Relaxed structures: R-3m KYS2(10-14) on F-43m VFeSb(110)

2 cells of KYS2(10-14) on 3 of VFeSb(110), with [1-210] along [1-10]; the film is strained by +0.8% and −0.3% in the plane and +0.2% along its normal. The learned potential PET-MAD placed the film on the substrate, for up to three pairs of terminations. DFT then relaxed up to 6 Å on each side of the interface, with the rest of the substrate held and the rest of the film rigid, and the same atoms of each slab alone.

The interface (33 Fe, 14 K, 28 S, 33 Sb, 33 V and 14 Y atoms), relaxed in r2SCAN+rVV10:
155
Lattice="4.0576 0 0 0 17.2148 0 0 0 56" pbc="T T F"
Sb 4.057 2.68 7.487
Sb 4.057 8.418 7.487
Sb 4.057 14.156 7.487
Fe 2.029 4.205 7.913
V 4.056 5.588 7.911
Fe 2.029 9.943 7.913
V 4.056 11.326 7.911
Fe 2.029 15.681 7.913
V 4.056 17.064 7.911
V 2.029 2.849 9.612
V 2.029 8.587 9.612
V 2.029 14.325 9.612
Fe 4.056 1.352 9.692
Fe 4.056 7.09 9.692
Fe 4.056 12.828 9.692
Sb 2.027 5.712 9.824
Sb 2.027 11.451 9.824
Sb 2.027 17.189 9.824
Sb 4.056 2.826 11.712
Sb 4.056 8.564 11.712
Sb 4.056 14.302 11.712
Fe 2.026 4.268 11.825
V 0.001 5.696 11.808
Fe 2.026 10.006 11.825
V 0.001 11.435 11.808
Fe 2.026 15.744 11.825
V 0.001 17.173 11.808
Sb 2.029 0 13.788
Fe 0 1.435 13.788
V 2.029 2.869 13.788
Sb 2.029 5.738 13.788
Fe 0 7.173 13.788
V 2.029 8.607 13.788
Sb 2.029 11.477 13.788
Fe 0 12.911 13.788
V 2.029 14.346 13.788
V 0 0 15.817
Sb 0 2.869 15.817
Fe 2.029 4.304 15.817
V 0 5.738 15.817
Sb 0 8.607 15.817
Fe 2.029 10.042 15.817
V 0 11.477 15.817
Sb 0 14.346 15.817
Fe 2.029 15.78 15.817
Sb 2.029 0 17.846
Fe 0 1.435 17.846
V 2.029 2.869 17.846
Sb 2.029 5.738 17.846
Fe 0 7.173 17.846
V 2.029 8.607 17.846
Sb 2.029 11.477 17.846
Fe 0 12.911 17.846
V 2.029 14.346 17.846
V 0 0 19.875
Sb 0 2.869 19.875
Fe 2.029 4.304 19.875
V 0 5.738 19.875
Sb 0 8.607 19.875
Fe 2.029 10.042 19.875
V 0 11.477 19.875
Sb 0 14.346 19.875
Fe 2.029 15.78 19.875
Sb 2.029 0 21.903
Fe 0 1.435 21.903
V 2.029 2.869 21.903
Sb 2.029 5.738 21.903
Fe 0 7.173 21.903
V 2.029 8.607 21.903
Sb 2.029 11.477 21.903
Fe 0 12.911 21.903
V 2.029 14.346 21.903
V 0.013 0.003 23.943
Fe 2.017 4.315 23.926
V 4.036 5.725 23.923
Sb 4.041 8.591 23.942
Fe 2.014 10.018 23.932
V 0 11.472 23.924
Sb 0.032 14.371 23.885
Fe 2.059 15.784 23.929
Sb 4.047 2.857 23.96
Fe 0.004 12.912 25.835
Sb 1.979 5.774 25.942
Sb 2.034 11.52 25.925
V 2.104 14.331 25.907
Fe 0.021 1.361 25.965
V 2.004 2.823 26.018
Fe 4.009 7.204 26.031
V 1.99 8.644 25.994
Sb 2.053 17.168 25.991
Fe 1.957 4.265 27.864
Sb 4.006 8.71 27.939
Fe 1.972 10.163 27.909
Sb 0.155 14.16 27.917
V 3.966 5.542 27.956
Fe 2.195 15.73 28.032
V 0.048 17.002 27.982
Sb 4.002 2.695 28.094
V 4.017 11.387 28.243
S 3.876 6.655 30.085
S 3.264 16.003 30.174
Y 1.922 13.674 30.419
K 1.64 1.069 30.739
Y 1.821 4.855 30.655
S 3.917 11.762 30.723
K 1.909 9.227 30.85
S 3.804 3.199 31.197
S 1.84 13.788 33.228
S 1.81 5.287 33.452
K 3.829 16.302 33.481
Y 3.873 11.946 33.574
K 3.852 7.612 33.656
Y 3.837 3.393 33.766
S 1.834 10.078 33.823
S 1.806 1.487 33.899
S 3.85 3.36 36.415
S 3.85 11.968 36.415
Y 1.821 1.489 36.599
K 1.821 5.793 36.599
Y 1.821 10.096 36.599
K 1.821 14.4 36.599
S 3.849 8.224 36.784
S 3.849 16.831 36.784
S 1.821 1.487 39.358
S 1.821 10.095 39.358
K 3.849 3.919 39.542
Y 3.849 8.223 39.542
K 3.849 12.527 39.542
Y 3.849 16.831 39.542
S 1.82 6.351 39.727
S 1.82 14.958 39.727
S 3.85 8.222 42.301
S 3.85 16.829 42.301
K 1.821 2.046 42.485
Y 1.821 6.35 42.485
K 1.821 10.654 42.485
Y 1.821 14.957 42.485
S 3.849 4.478 42.67
S 3.849 13.085 42.67
S 1.821 6.346 45.259
S 1.821 14.953 45.259
K 3.851 0.136 45.436
Y 3.849 4.503 45.44
K 3.851 8.743 45.436
Y 3.849 13.111 45.44
S 1.819 2.595 45.513
S 1.819 11.203 45.513
Y 1.819 2.469 48.154
S 3.851 4.382 48.187
Y 1.819 11.076 48.154
S 3.851 12.989 48.187
S 3.85 0.74 48.533
K 1.825 6.866 48.534
S 3.85 9.347 48.533
K 1.825 15.473 48.534

The strained slab of R-3m KYS2(10-14) alone (14 K, 28 S and 14 Y atoms), relaxed in r2SCAN+rVV10:
56
Lattice="4.0576 0 0 0 17.2148 0 0 0 32" pbc="T T F"
K 1.817 0.975 7.007
S 3.844 7.091 7.009
K 1.817 9.582 7.007
S 3.844 15.698 7.009
S 3.844 3.455 7.355
Y 1.815 5.359 7.394
S 3.844 12.063 7.355
Y 1.815 13.966 7.394
S 1.815 5.24 10.025
S 1.815 13.847 10.025
Y 3.844 3.333 10.107
K 3.845 7.701 10.111
Y 3.844 11.941 10.107
K 3.845 16.308 10.111
S 1.815 1.492 10.278
S 1.815 10.1 10.278
S 3.844 3.361 12.874
S 3.844 11.969 12.874
Y 1.815 1.49 13.057
K 1.815 5.793 13.057
Y 1.815 10.097 13.057
K 1.815 14.401 13.057
S 3.843 8.225 13.242
S 3.843 16.832 13.242
S 1.815 1.488 15.817
S 1.815 10.095 15.817
K 3.843 3.92 16
Y 3.843 8.224 16
K 3.843 12.528 16
Y 3.843 16.831 16
S 1.814 6.351 16.185
S 1.814 14.959 16.185
S 3.844 8.222 18.76
S 3.844 16.83 18.76
K 1.815 2.047 18.943
Y 1.815 6.351 18.943
K 1.815 10.655 18.943
Y 1.815 14.958 18.943
S 3.843 4.478 19.128
S 3.843 13.086 19.128
S 1.815 6.347 21.718
S 1.815 14.954 21.718
K 3.845 0.137 21.895
Y 3.843 4.504 21.899
K 3.845 8.744 21.895
Y 3.843 13.112 21.899
S 1.813 2.596 21.971
S 1.813 11.204 21.971
Y 1.813 2.469 24.612
S 3.845 4.383 24.645
Y 1.813 11.077 24.612
S 3.845 12.99 24.645
S 3.844 0.741 24.992
K 1.819 6.867 24.993
S 3.844 9.348 24.992
K 1.819 15.474 24.993
